Relaxed structures: amorphous SiO2/HfO2 with an oxide layer of 75% Na and 25% Nb

Each slab has the added oxide between SiO2 below and HfO2 above. Learned potentials melted, quenched and relaxed it. DFT then relaxed only its middle, for up to 12 steps.

A slab (Hf24Na6Nb2O104Si24), relaxed in r2SCAN:
160
Lattice="10.5 0 0 0 10.5 0 0 0 29" pbc="T T F"
O 1.272 0.677 5.547
O 3.287 2.171 5.514
O 3.533 9.895 5.458
O 3.229 7.18 5.807
O 9.991 2.781 5.901
O 2.45 4.68 6.024
Si 2.821 0.724 6.061
O 9.232 0.253 6.25
O 5.011 3.895 6.201
Si 0.002 1.269 6.308
O 7.404 2.807 6.357
Si 3.462 3.5 6.42
Si 3.416 8.642 6.488
Si 2.376 6.126 6.719
Si 8.826 3.444 6.829
O 8.62 5.064 6.927
O 0.836 6.633 6.881
Si 6.089 3.212 7.205
O 1.993 8.897 7.284
O 4.726 8.61 7.421
O 7.237 9.408 7.375
Si 8.752 9.887 7.549
O 6.768 6.92 7.621
O 3.221 0.674 7.667
O 9.786 8.64 7.722
Si 0.744 7.982 7.811
O 0.48 1.343 7.867
O 5.498 1.942 8.027
O 3.233 3.182 8.02
Si 7.53 5.58 8.043
Si 6.188 8.374 8.039
O 3.021 6.167 8.233
O 6.457 4.384 8.256
O 9.069 2.975 8.37
Si 3.953 1.817 8.569
O 8.807 0.345 8.869
Si 9.789 1.639 8.928
O 1.115 7.544 9.341
O 8.26 5.628 9.552
O 6.138 8.537 9.646
Si 2.479 6.642 9.719
O 3.779 1.986 10.144
O 3.621 7.729 10.242
O 10.135 1.987 10.427
Si 4.839 8.647 10.66
O 4.443 10.19 10.669
O 2.298 5.507 10.769
Na 8.11 9.268 11.001
Na 0.737 4.033 11.13
Si 7.984 5.229 11.137
O 7.182 3.823 11.315
Si 4.322 1.12 11.393
O 7.006 6.425 11.606
O 9.912 10.165 11.789
Si 9.807 1.216 11.871
O 5.744 1.656 11.923
O 9.294 5.165 12.132
O 5.427 8.376 12.131
O 8.345 1.755 12.4
Si 6.976 2.634 12.417
O 3.156 1.053 12.489
O 0.538 1.967 12.621
Si 6.525 7.386 12.799
Na 0.745 8.728 12.933
Na 2.867 5.652 12.989
O 0.84 6.476 13.236
O 7.809 8.339 13.187
Si 1.9 1.53 13.389
Si 10.081 5.618 13.601
O 6.56 3.218 13.877
O 2.276 2.99 14.001
O 5.832 6.635 14.002
O 1.438 0.269 14.299
O 10.426 4.217 14.434
O 9 6.481 14.508
Si 8.592 8.067 14.636
O 9.854 9.065 14.905
O 4.547 1.746 15.239
Si 1.243 3.548 15.186
Nb 5.532 3.169 15.564
O 9.114 1.204 15.704
O 7.412 8.297 15.725
Na 5.29 10.225 15.744
Nb 0.11 0.229 15.787
O 2.069 4.719 15.883
O 4.824 4.98 15.891
Hf 5.527 6.958 15.961
O 4.121 8.316 16.001
O 1.116 2.193 16.135
O 6.827 2.779 16.827
O 1.437 10.34 17.219
O 4.251 3.081 17.508
Hf 3.121 4.954 17.545
Na 8.38 5.033 17.5
O 6.834 6.758 17.52
O 9.521 7.114 17.548
O 6.832 10.222 17.55
O 9.435 10.149 17.568
O 9.369 3.045 17.698
Hf 8.178 1.441 17.764
O 4.34 6.669 17.756
O 3.975 10.355 17.774
Hf 2.755 1.568 17.927
Hf 3.057 8.377 17.898
Hf 8.02 8.462 17.877
O 1.872 6.529 18.007
O 1.89 3.595 18.402
Hf 0.181 6.881 19.085
Hf 5.511 10.27 19.146
O 6.664 1.573 19.234
Hf 0.11 3.146 19.191
Hf 5.492 3.228 19.208
O 6.706 4.795 19.24
O 1.443 8.624 19.214
Hf 0.225 10.193 19.18
O 1.373 1.358 19.331
Hf 5.701 6.536 19.257
O 6.651 8.45 19.396
O 9.331 1.373 19.614
O 4.083 1.546 19.628
O 4.139 4.93 19.595
O 9.887 5.03 19.583
O 4.139 8.497 19.58
O 9.358 8.537 19.651
O 0.05 3.224 21.302
O 5.297 3.229 21.286
O 0.049 6.726 21.302
O 5.298 6.731 21.282
O 0.048 10.223 21.299
O 5.296 10.232 21.285
O 2.772 3.229 21.484
O 8.024 3.232 21.49
O 2.769 6.729 21.479
O 8.026 6.734 21.491
O 2.769 10.226 21.48
O 8.022 10.236 21.492
Hf 3.889 1.479 21.767
Hf 9.14 1.482 21.786
Hf 3.888 4.981 21.766
Hf 9.141 4.982 21.786
Hf 3.888 8.479 21.764
Hf 9.14 8.485 21.785
Hf 1.309 3.226 22.881
Hf 6.55 3.233 22.873
Hf 1.308 6.727 22.881
Hf 6.55 6.734 22.871
Hf 1.307 10.225 22.879
Hf 6.548 10.234 22.874
O 5.259 1.486 23.242
O 5.257 4.986 23.24
O 5.257 8.484 23.238
O 0.017 1.476 23.255
O 2.459 1.476 23.298
O 7.7 1.486 23.308
O 0.013 4.975 23.259
O 2.455 4.98 23.298
O 7.697 4.984 23.303
O 0.013 8.482 23.258
O 2.457 8.474 23.299
O 7.697 8.485 23.304

A slab (Hf24Na6Nb2O104Si24), relaxed in r2SCAN:
160
Lattice="10.5 0 0 0 10.5 0 0 0 28" pbc="T T F"
O 6.418 1.572 5.146
O 4.098 6.416 5.147
O 6.151 4.342 5.172
O 1.29 6.825 5.192
O 8.534 3.008 5.319
O 9.166 7.465 5.292
O 7.341 9.453 5.453
O 0.769 2.7 5.718
Si 6.956 3.012 5.716
O 6.619 6.899 5.724
O 4.811 10.078 5.711
O 10.021 4.987 5.781
Si 5.498 5.743 5.78
Si 6.309 0.128 5.906
Si 10.364 6.546 5.922
Si 2.75 7.057 5.886
Si 7.791 7.989 6.006
Si 9.867 3.431 6.127
O 2.774 8.665 6.117
O 2.642 0.963 6.176
Si 3.431 10.082 6.54
Si 2.055 2.389 6.675
O 3.116 3.634 6.695
O 6.863 2.955 7.349
O 5.06 5.32 7.286
O 2.64 6.227 7.28
O 6.517 0.387 7.491
O 10.346 6.828 7.533
Si 3.524 4.917 7.639
O 8.091 8.083 7.614
O 9.66 3.035 7.702
O 3.594 10.123 8.147
O 1.585 2.335 8.233
Si 6.589 1.735 8.376
Si 9.029 7.041 8.453
O 8.13 5.674 8.627
Na 1.557 7.534 8.748
Si 0.202 2.863 8.967
O 5.223 1.882 9.166
O 3.45 4.569 9.181
O 7.872 1.694 9.302
O 0.624 4.35 9.577
O 9.488 7.928 9.744
O 4.531 8.249 9.661
Si 3.665 9.63 9.723
Si 7.178 5.359 9.94
O 5.895 4.409 9.953
O 10.108 1.935 10.139
O 6.67 6.881 10.178
O 2.226 9.048 10.284
Si 4.234 4.419 10.639
O 4.221 0.251 10.759
Si 8.455 1.465 10.789
Si 5.216 1.588 10.769
O 1.314 6.608 10.812
Si 5.253 7.325 10.776
Si 1.234 4.955 10.973
O 8.224 4.902 11.095
Si 9.276 8.807 11.129
O 8.865 10.377 11.067
O 4.468 5.99 11.251
O 6.678 1.328 11.417
O 4.523 2.925 11.398
O 2.655 4.421 11.488
Si 1.66 8.073 11.554
O 0.228 8.816 11.858
O 8.252 7.986 12.049
O 5.556 8.259 12.049
O 8.748 2.53 12.093
O 0.15 4.523 12.118
Si 9.082 4.136 12.219
Na 0.191 0.692 12.828
O 2.556 7.957 12.823
Si 6.903 8.128 12.931
Na 3.463 5.966 13.327
Na 6.851 2.542 13.679
O 8.64 4.625 13.708
O 6.714 6.794 13.84
O 6.998 9.453 13.788
Na 2.707 2.705 14.598
Na 2.589 9.305 14.608
O 9.393 0.731 14.695
O 1.619 0.819 14.663
O 4.043 4.408 14.915
Nb 7.871 5.81 15.031
O 9.075 7.251 15.242
O 6.595 4.176 15.333
Hf 7.805 10.313 15.297
O 6.407 1.192 15.523
Hf 0.406 0.851 16.127
Nb 5.042 4.405 16.382
O 1.397 2.813 16.523
O 1.119 9.27 16.466
O 6.447 6.275 16.559
O 8.809 5.313 16.725
O 3.903 9.441 16.747
O 4.248 2.498 16.791
O 0.926 5.934 16.784
O 6.461 9.337 16.763
O 9.075 9.57 16.782
O 9.334 2.406 16.889
O 3.943 6.122 16.856
Hf 10.364 7.76 16.94
Hf 5.145 0.637 17.013
Hf 10.482 4.121 17.235
Hf 5.169 7.761 17.305
O 1.431 0.774 18.067
O 6.623 4.014 18.084
Hf 2.647 2.532 18.244
Hf 2.4 9.504 18.229
O 6.611 0.829 18.32
Hf 7.613 5.767 18.336
Hf 2.452 5.962 18.318
Hf 7.967 2.387 18.357
Hf 7.834 9.457 18.385
O 1.327 7.757 18.481
O 9.1 7.634 18.579
O 3.869 0.711 18.737
O 1.342 4.182 18.687
O 3.833 4.268 18.679
O 6.561 7.63 18.711
O 3.824 7.75 18.807
O 9.02 0.631 18.893
O 9.117 4.186 18.859
O 2.695 2.442 20.435
O 7.945 2.442 20.438
O 2.695 5.944 20.435
O 7.945 5.943 20.437
O 2.696 9.442 20.435
O 7.945 9.441 20.437
O 5.224 2.442 20.633
O 10.472 2.439 20.637
O 5.224 5.941 20.632
O 10.473 5.939 20.636
O 5.223 9.442 20.632
O 10.473 9.44 20.634
Hf 4.112 0.693 20.919
Hf 9.362 0.688 20.922
Hf 4.112 4.192 20.918
Hf 9.361 4.189 20.923
Hf 4.111 7.691 20.918
Hf 9.361 7.689 20.923
Hf 1.448 2.439 22.022
Hf 6.697 2.44 22.023
Hf 1.448 5.938 22.022
Hf 6.698 5.94 22.023
Hf 1.449 9.438 22.021
Hf 6.697 9.441 22.022
O 0.303 0.688 22.448
O 2.745 0.691 22.392
O 5.552 0.692 22.444
O 7.994 0.69 22.395
O 2.744 4.191 22.39
O 5.552 4.192 22.446
O 7.993 4.192 22.396
O 0.305 7.689 22.447
O 2.745 7.692 22.393
O 5.553 7.692 22.444
O 7.994 7.691 22.397
O 0.303 4.189 22.45

A slab (Hf24Na6Nb2O104Si24), relaxed in r2SCAN:
160
Lattice="10.5 0 0 0 10.5 0 0 0 28" pbc="T T F"
O 2.559 4.74 5.022
O 4.433 6.752 5.035
O 5.259 4.156 5.091
O 10.474 4.151 5.359
Si 4.066 5.213 5.47
O 2.59 8.597 5.468
O 5.133 9.379 5.531
O 5.955 1.586 5.576
O 10.284 9.016 5.747
O 7.864 3.404 5.769
Si 4.122 8.143 5.875
Si 6.244 3.152 5.956
Si 1.242 4.993 5.973
O 0.971 6.608 6.005
O 7.634 10.082 6.033
Si 6.064 0.06 6.19
Si 1.165 8.214 6.176
Si 9.262 3.897 6.434
Si 8.955 9.348 6.672
O 3.843 5.244 7.069
O 9.126 5.378 7.075
O 8.441 7.936 7.246
O 5.896 3.523 7.502
O 1.379 4.453 7.525
O 4.256 7.725 7.473
O 9.848 2.943 7.648
O 5.434 0.229 7.69
O 1.408 8.662 7.709
O 6.817 6.023 7.849
Si 8.358 6.497 7.926
O 9.446 10.3 7.886
Si 3.867 6.323 8.262
Si 0.545 3.571 8.622
Si 6.134 4.733 8.563
O 2.56 6.556 9.11
Si 1.59 7.874 9.089
Si 5.649 0.336 9.303
O 1.608 2.591 9.313
O 4.855 5.504 9.271
Si 8.87 0.051 9.382
O 7.245 0.028 9.498
O 0.235 7.188 9.474
O 8.531 6.418 9.555
O 7.051 4.109 9.744
O 10.454 4.567 9.8
O 9.509 1.429 9.95
O 5.241 1.767 9.952
O 4.663 9.767 10.045
O 2.177 8.898 10.097
Si 9.942 6.053 10.305
O 9.426 9.409 10.392
Si 2.014 2.198 10.837
O 2.48 0.693 10.88
Si 3.249 9.779 10.89
Na 3.009 5.277 11.092
Na 6.65 7.07 11.187
O 3.336 3.022 11.337
Si 7.295 4.04 11.397
Si 9.652 1.904 11.504
Si 4.856 2.295 11.474
O 0.676 2.477 11.733
O 8.449 2.897 11.782
O 5.876 3.437 11.932
O 10.225 6.329 11.864
O 7.743 5.377 12.05
Si 9.561 9.48 12.004
O 4.652 6.241 12.064
O 3.27 9.18 12.343
O 9.581 0.566 12.459
O 4.901 1.074 12.501
O 0.4 8.798 12.588
O 2.142 6.724 12.68
O 8.302 8.758 12.653
O 5.772 8.46 12.778
Si 0.637 7.191 12.982
Nb 4.057 7.539 13.11
Si 7.019 8.812 13.707
Na 8.571 5.889 14.225
O 6.934 10.359 14.21
Nb 5.088 0.683 14.471
O 0.212 6.962 14.5
Na 1.945 10.175 14.641
O 4.067 9.797 14.692
O 3.953 2.129 14.844
Na 2.214 5.276 14.75
O 3.861 6.997 14.839
O 7.312 7.706 14.805
Na 9.062 10.397 14.849
O 5.744 0.957 16.415
O 1.931 3.594 16.519
O 1.974 8.808 16.469
O 9.111 8.868 16.519
O 1.867 1.07 16.584
O 9.067 1.103 16.65
O 9.021 3.567 16.572
O 8.997 6.316 16.608
O 5.574 3.452 16.695
O 1.998 6.313 16.683
O 5.587 6.289 16.72
O 5.524 8.767 16.668
Hf 0.261 7.576 16.815
Hf 3.682 2.446 16.864
Hf 3.808 7.59 16.878
Hf 7.266 7.628 16.886
Hf 0.25 2.414 17.082
Hf 7.318 2.428 17.082
Hf 9.016 5.028 18.147
Hf 2.009 10.171 18.088
Hf 5.527 10.186 18.109
Hf 9.069 10.167 18.141
Hf 2.004 5 18.169
Hf 5.53 4.958 18.161
O 3.723 3.883 18.321
O 3.735 9.108 18.334
O 7.321 9.111 18.35
O 0.299 9.053 18.352
O 3.829 1.136 18.451
O 0.264 3.844 18.465
O 7.317 3.845 18.477
O 0.269 1.113 18.627
O 7.245 1.129 18.597
O 0.238 6.387 18.554
O 3.768 6.385 18.583
O 7.322 6.369 18.605
O 2.028 5.233 20.265
O 5.529 5.233 20.265
O 9.03 5.233 20.264
O 2.029 10.482 20.267
O 5.528 10.482 20.267
O 9.031 10.482 20.267
O 2.029 2.507 20.459
O 5.529 2.508 20.461
O 9.027 2.508 20.459
O 2.028 7.759 20.457
O 5.529 7.759 20.46
O 9.028 7.759 20.459
Hf 0.277 1.393 20.749
Hf 3.778 1.393 20.75
Hf 7.278 1.393 20.75
Hf 0.278 6.643 20.747
Hf 3.778 6.644 20.747
Hf 7.278 6.644 20.748
Hf 2.029 3.979 21.848
Hf 5.529 3.98 21.849
Hf 9.028 3.98 21.848
Hf 2.029 9.229 21.849
Hf 5.529 9.229 21.85
Hf 9.03 9.229 21.85
O 0.279 0.024 22.224
O 3.779 0.023 22.225
O 7.278 0.022 22.224
O 0.278 5.274 22.222
O 3.778 5.273 22.222
O 7.28 5.273 22.221
O 0.278 2.832 22.271
O 3.779 2.832 22.274
O 7.278 2.831 22.277
O 0.279 8.081 22.273
O 3.778 8.081 22.274
O 7.279 8.081 22.276

A slab (Hf24Na6Nb2O104Si24), relaxed in r2SCAN:
160
Lattice="10.5 0 0 0 10.5 0 0 0 28" pbc="T T F"
O 8.712 0.802 5.068
O 3.571 0.845 5.234
O 0.924 1.578 5.182
O 3.072 6.178 5.223
O 9.361 3.34 5.31
O 2.744 3.464 5.323
O 8.337 8.736 5.509
O 6.132 10.405 5.466
Si 9.87 1.815 5.647
O 0.664 5.128 5.631
O 8.807 6.131 5.719
O 4.128 8.732 5.693
Si 2.43 1.911 5.751
Si 7.721 10.218 5.811
Si 2.249 4.91 5.872
Si 4.583 10.281 5.992
Si 9.651 4.77 6.053
Si 3.612 7.319 6.279
Si 8.448 7.494 6.549
O 4.711 6.505 7.158
O 7.008 7.413 7.243
O 9.931 1.533 7.251
O 2.352 7.602 7.289
O 2.51 1.845 7.379
O 7.852 10.403 7.424
O 2.392 4.998 7.497
O 4.439 0.126 7.595
O 9.295 4.494 7.626
O 9.434 7.773 7.827
O 7.606 2.42 7.92
O 6.715 4.896 8.008
Si 6.062 6.389 8.018
Si 8.604 1.15 8.104
Si 2.115 6.365 8.328
Si 3.667 1.329 8.397
Si 7.96 3.932 8.378
O 4.771 2.489 8.773
O 1.149 0.238 8.893
O 0.586 6.233 8.863
Si 10.032 7.39 9.249
O 9.137 0.882 9.603
O 5.864 6.678 9.615
O 2.928 6.566 9.742
O 0.391 2.801 9.791
Si 0.252 1.202 9.866
O 8.41 3.933 9.937
O 3.372 1.013 9.965
O 0.336 8.573 9.958
Si 1.431 9.722 10.163
O 8.838 7.095 10.29
Si 4.483 2.201 10.404
O 2.847 9.052 10.415
Si 9.831 3.687 10.682
O 3.496 3.388 10.927
Si 2.937 7.542 11.082
O 0.732 0.343 11.216
Na 7.597 0.792 11.246
Si 5.676 6.507 11.217
O 10.48 4.961 11.342
O 5.64 1.81 11.393
O 4.476 7.522 11.682
O 5.271 5.046 11.823
Si 8.464 7.705 11.776
O 9.487 2.6 11.891
O 8.211 9.261 11.987
Si 3.795 4.392 12.126
O 6.995 6.944 12.058
O 1.723 7.674 12.186
O 2.725 5.537 12.319
Hf 0.745 6.017 12.861
O 9.513 7.127 12.889
Na 6.096 8.947 13.157
Na 10.054 10.127 13.177
O 1.141 3.467 13.322
Si 10.075 2.97 13.362
O 3.774 3.502 13.528
Na 5.662 2.235 13.599
O 9.224 4.188 14.016
O 4.038 9.512 13.985
O 2.283 1.353 14.276
Si 2.403 2.978 14.277
O 9.783 1.76 14.376
Na 7.878 6.239 14.375
Na 3.148 7.344 14.491
O 1.185 5.97 14.811
Nb 3.351 0.055 15.208
O 7.124 1.629 15.248
O 6.527 8.136 15.226
O 4.611 1.407 15.516
Hf 8.557 2.964 15.591
O 2.296 3.618 15.741
O 7.276 4.521 15.848
O 1.988 9.263 15.934
Hf 1.217 5.096 16.6
O 10.093 3.74 16.838
Hf 6.115 1.261 16.895
O 4.589 9.905 16.926
O 4.925 6.497 17.037
Hf 6.073 8.32 17.001
O 10.083 9.807 16.963
O 10.27 6.79 17.077
O 2.249 6.87 17.182
Nb 0.913 8.454 17.284
O 5.347 3.161 17.363
Hf 6.329 5.016 17.474
O 8.046 2.046 17.592
O 7.171 10.012 17.717
O 7.361 6.975 17.821
O 2.686 1.401 18.143
O 2.576 4.629 18.231
Hf 9.004 10.272 18.52
Hf 3.739 3.02 18.591
Hf 3.647 6.498 18.598
Hf 9.33 3.202 18.655
O 7.885 4.67 18.7
Hf 9.068 6.474 18.672
O 1.996 8.956 18.709
Hf 3.623 10.221 18.709
O 5.048 1.248 19.124
O 4.729 8.312 19.077
O 9.876 8.41 19.09
O 10.101 1.358 19.162
O 4.95 4.946 19.166
O 10.376 4.938 19.174
O 3.735 3.114 20.774
O 8.989 3.132 20.774
O 3.74 6.603 20.78
O 8.992 6.632 20.772
O 3.734 10.126 20.783
O 8.987 10.121 20.782
O 1.012 3.125 20.976
O 6.264 3.123 20.962
O 1.02 6.626 20.972
O 6.266 6.619 20.963
O 1.013 10.123 20.988
O 6.259 10.124 20.977
Hf 5.143 1.375 21.264
Hf 10.4 1.375 21.266
Hf 5.144 4.87 21.258
Hf 10.4 4.878 21.259
Hf 5.151 8.369 21.261
Hf 10.4 8.373 21.271
Hf 2.484 3.121 22.363
Hf 7.728 3.127 22.354
Hf 2.483 6.617 22.365
Hf 7.733 6.623 22.354
Hf 2.485 10.121 22.372
Hf 7.731 10.125 22.362
O 3.774 1.374 22.74
O 9.02 1.381 22.728
O 3.773 4.861 22.734
O 9.02 4.882 22.725
O 3.775 8.365 22.728
O 9.023 8.374 22.738
O 1.333 1.376 22.796
O 6.581 1.38 22.787
O 1.33 4.875 22.792
O 6.579 4.874 22.783
O 1.335 8.367 22.802
O 6.584 8.371 22.786

A slab (Hf24Na6Nb2O104Si24), relaxed in r2SCAN:
160
Lattice="10.5 0 0 0 10.5 0 0 0 28" pbc="T T F"
O 4.519 5.859 5.003
O 6.736 7.377 5.142
O 4.384 8.617 5.104
O 4.951 3.143 5.337
O 5.227 0.574 5.539
O 8.844 5.83 5.48
Si 5.155 7.275 5.526
O 8.979 3.137 5.679
O 2.621 10.382 5.791
O 0.638 4.596 5.936
Si 4.517 4.554 5.994
Si 4.161 9.939 6.011
Si 8.043 7.101 6.076
O 9.036 8.365 6.138
O 8.569 0.456 6.185
O 1.422 2.11 6.246
Si 9.541 4.578 6.195
Si 5.426 1.963 6.354
Si 8.461 1.982 6.701
O 3.075 4.313 6.687
Si 1.598 0.597 6.827
Si 1.624 3.633 6.801
O 6.899 2.22 6.92
Si 9.264 9.726 6.975
O 0.322 10.137 7.02
O 5.689 4.797 7.1
O 5.017 7.252 7.152
O 7.51 6.721 7.574
O 4.508 1.939 7.708
O 4.37 9.854 7.65
O 9.303 4.631 7.829
Si 6.006 6.187 7.873
O 9.339 2.092 8.082
O 2.257 0.732 8.306
O 1.1 3.578 8.354
O 8.564 9.489 8.442
Si 3.866 0.668 8.492
Si 10.008 3.449 8.714
O 5.906 6.048 9.492
Si 8.128 9.383 9.962
O 4.083 0.642 10.074
O 6.915 8.367 10.153
O 9.861 3.52 10.318
O 7.637 0.339 10.446
Na 7.311 4.09 10.488
Si 6.87 6.822 10.663
O 8.235 6.069 10.786
O 9.473 8.98 10.76
O 10.472 1.076 10.852
O 6.026 2.309 10.914
Si 9.86 2.39 11.547
O 1.275 9.456 11.537
Si 7.132 1.322 11.602
Na 2.002 4.138 11.575
Na 10.175 6.815 11.578
Si 10.26 10.123 11.656
Nb 4.46 1.437 11.772
O 8.31 2.358 12.024
O 6.096 6.888 12.097
O 3.695 2.926 12.267
O 1.731 6.124 12.301
O 6.135 0.686 12.736
O 0.269 2.964 12.762
Si 2.298 9.472 12.771
O 3.345 0.225 12.856
O 3.293 8.201 12.87
O 9.398 10.467 12.914
Si 2.854 6.661 13.252
O 4.227 5.788 13.417
Si 5.796 6.259 13.56
O 6.549 4.833 13.816
O 1.301 9.727 14.018
Na 5.167 9.38 14.202
O 9.001 4.063 14.347
Si 10.437 3.342 14.357
Na 8.515 0.794 14.726
Na 4.548 3.592 14.669
O 1.085 4.424 14.748
O 2.376 6.763 14.829
O 6.063 7.308 14.767
Si 7.534 4.26 15.025
Nb 2.163 0.343 15.329
O 10.455 2.055 15.32
O 3.119 1.954 15.448
O 6.901 2.821 15.448
Si 1.162 5.88 15.442
O 10.291 6.699 15.499
O 3.405 9.674 15.673
O 7.576 5.444 16.128
Hf 6.553 7.061 16.845
O 1.337 0.551 17.033
O 1.679 5.809 17.003
O 4.782 5.999 17.022
O 8.444 0.74 17.056
O 5.09 0.868 17.199
O 8.354 8.276 17.167
O 4.955 3.391 17.298
O 1.44 8.419 17.326
O 5.038 8.483 17.275
O 1.489 3.129 17.43
O 8.578 3.3 17.418
Hf 10.165 7.404 17.386
Hf 10.181 2.001 17.506
Hf 3.389 2.093 17.549
Hf 6.745 2.094 17.46
Hf 3.276 7.33 17.521
O 10.066 5.768 18.495
O 6.816 5.859 18.585
Hf 4.973 4.812 18.733
Hf 5.074 9.938 18.718
Hf 8.38 9.866 18.678
O 3.185 0.527 18.838
Hf 1.483 4.599 18.761
Hf 1.453 9.888 18.798
O 10.213 0.53 18.91
O 6.79 0.605 18.946
Hf 8.416 4.625 18.887
O 3.183 5.865 18.947
O 10.166 8.569 19.148
O 3.255 3.392 19.201
O 6.689 3.365 19.183
O 10.253 3.357 19.242
O 3.241 8.566 19.155
O 6.735 8.658 19.203
O 1.475 1.629 20.828
O 4.968 1.627 20.829
O 8.462 1.627 20.83
O 1.472 6.885 20.803
O 4.965 6.881 20.807
O 8.464 6.882 20.804
O 1.472 4.156 21.013
O 4.967 4.154 21.023
O 8.468 4.153 21.018
O 1.474 9.412 21.001
O 4.977 9.41 21.004
O 8.472 9.411 21.002
Hf 3.219 3.038 21.315
Hf 6.717 3.039 21.316
Hf 10.22 3.041 21.31
Hf 3.224 8.293 21.283
Hf 6.722 8.292 21.285
Hf 10.223 8.296 21.281
Hf 1.475 0.371 22.405
Hf 4.974 0.371 22.408
Hf 8.472 0.371 22.407
Hf 1.471 5.634 22.392
Hf 4.968 5.634 22.399
Hf 8.469 5.633 22.394
O 3.221 1.665 22.789
O 6.717 1.668 22.791
O 10.221 1.667 22.78
O 3.216 4.483 22.835
O 6.72 4.486 22.834
O 10.222 4.486 22.828
O 3.217 6.925 22.76
O 6.717 6.926 22.762
O 10.219 6.926 22.753
O 3.225 9.722 22.819
O 6.726 9.722 22.825
O 10.224 9.723 22.819

A slab (Hf24Na6Nb2O104Si24), relaxed in r2SCAN:
160
Lattice="10.5 0 0 0 10.5 0 0 0 29" pbc="T T F"
O 7.79 6.24 5.479
O 4.939 6.402 5.531
O 10.41 6.859 5.469
O 6.233 4.165 5.704
O 9.533 4.225 5.809
O 0.733 9.463 5.84
O 2.525 7.428 5.854
O 2.498 0.951 6.019
Si 6.339 5.727 6.034
O 10.414 1.648 6.126
O 7.831 2.153 6.101
Si 9.263 5.832 6.062
Si 0.988 7.881 6.19
O 5.089 1.95 6.263
Si 1.001 0.464 6.467
Si 9.294 2.764 6.535
Si 6.422 2.822 6.572
Si 3.802 6.824 6.646
Si 3.625 1.691 6.931
O 2.949 3.075 7.417
O 6.349 5.993 7.641
O 4.55 7.909 7.611
O 3.467 5.588 7.679
O 9.305 6.053 7.686
O 0.857 7.606 7.792
O 1.061 4.887 8.029
O 0.977 0.293 8.073
O 7.126 8.416 8.116
O 3.947 0.714 8.164
O 9.174 3.035 8.159
O 6.599 3.22 8.159
Si 2.572 4.368 8.292
Si 5.906 7.375 8.346
Si 0.24 6.236 8.422
O 9.079 9.995 8.804
O 6.504 0.295 8.909
Si 7.905 3.385 9.136
Na 2.871 8.903 9.138
Si 7.565 9.588 9.135
Si 5.011 0.634 9.425
Si 0.046 10.429 9.351
O 2.559 4.006 9.878
O 8.092 4.798 9.919
O 5.511 7.328 9.906
O 0.328 6.449 9.973
O 4.78 1.999 10.227
O 0.882 9.338 10.243
O 10.392 1.229 10.264
O 7.855 2.263 10.326
O 4.675 9.777 10.267
O 7.261 9.117 10.658
Si 5.7 8.62 10.931
O 5.983 4.281 11.125
Si 5.136 2.986 11.503
Si 2.187 3.791 11.47
Si 7.655 5.048 11.532
Si 0.21 6.218 11.562
Si 0.037 1.398 11.865
Si 1.147 9.12 11.9
Si 7.736 2.342 11.955
O 1.095 2.642 11.951
O 1.458 5.187 11.99
O 9.269 5.748 11.964
O 3.632 3.373 12.115
O 2.735 9.007 12.139
O 0.415 7.7 12.219
O 6.947 6.318 12.258
O 6.185 1.989 12.371
O 5.343 8.332 12.408
O 0.562 0.01 12.518
O 9.03 1.49 12.533
O 8.047 3.797 12.531
Nb 5.534 6.575 13.585
O 3.575 6.927 13.617
Si 3.147 8.511 13.703
O 5.404 4.89 14.097
Na 8.697 6.783 14.116
O 1.661 8.667 14.355
Na 1.832 5.783 14.623
O 4.168 9.325 14.628
O 6.492 7.472 14.927
Na 8.506 0.579 15.062
Na 5.253 3.306 15.603
O 6.378 0.43 15.701
O 10.314 6.745 15.721
Hf 5.639 9.082 15.985
Hf 0.855 8.428 16.156
O 10.081 9.98 16.224
O 2.605 7.03 16.319
O 8.514 1.496 17.446
O 8.649 4.445 17.397
O 4.627 4.881 17.439
O 4.945 7.55 17.406
O 7.225 9.274 17.421
O 1.502 2.015 17.506
O 4.853 2.15 17.487
O 1.796 9.927 17.523
O 1.57 4.912 17.558
Hf 10.096 5.83 17.595
O 4.723 10.11 17.587
Hf 6.588 0.854 17.741
Na 6.764 6.145 17.738
Hf 10.354 0.797 17.804
Nb 3.321 6.22 17.802
Hf 3.226 1.025 18.034
O 0.815 7.509 18.098
O 8.791 7.138 18.218
O 6.697 2.394 19.125
Hf 8.424 3.46 19.104
Hf 1.44 3.571 19.106
Hf 5.001 3.65 19.107
Hf 8.108 8.674 19.141
Hf 5.01 8.728 19.151
Hf 1.603 8.861 19.235
O 10.204 2.366 19.262
O 3.237 7.609 19.256
O 3.192 2.451 19.43
O 10.173 9.947 19.371
O 10.226 4.936 19.546
O 6.653 4.808 19.59
O 3.175 4.992 19.568
O 6.555 7.632 19.641
O 3.193 10.223 19.645
O 6.579 10.274 19.589
O 1.409 3.798 21.248
O 4.907 3.797 21.248
O 8.408 3.797 21.25
O 1.406 9.047 21.25
O 4.908 9.047 21.252
O 8.408 9.047 21.252
O 1.409 1.073 21.444
O 4.91 1.072 21.444
O 8.408 1.071 21.449
O 1.411 6.323 21.442
O 4.907 6.322 21.445
O 8.409 6.321 21.448
Hf 3.159 5.208 21.733
Hf 6.657 5.209 21.733
Hf 10.159 5.209 21.733
Hf 3.158 10.459 21.733
Hf 6.658 10.458 21.738
Hf 10.159 10.458 21.736
Hf 1.41 2.545 22.831
Hf 4.909 2.543 22.832
Hf 8.408 2.544 22.833
Hf 1.41 7.793 22.832
Hf 4.908 7.793 22.834
Hf 8.409 7.793 22.834
O 3.158 3.836 23.205
O 6.654 3.835 23.204
O 10.159 3.835 23.203
O 3.155 9.086 23.203
O 6.658 9.086 23.209
O 10.159 9.083 23.206
O 3.16 1.396 23.258
O 6.657 1.396 23.263
O 10.159 1.396 23.259
O 3.159 6.645 23.261
O 6.657 6.646 23.258
O 10.162 6.643 23.258
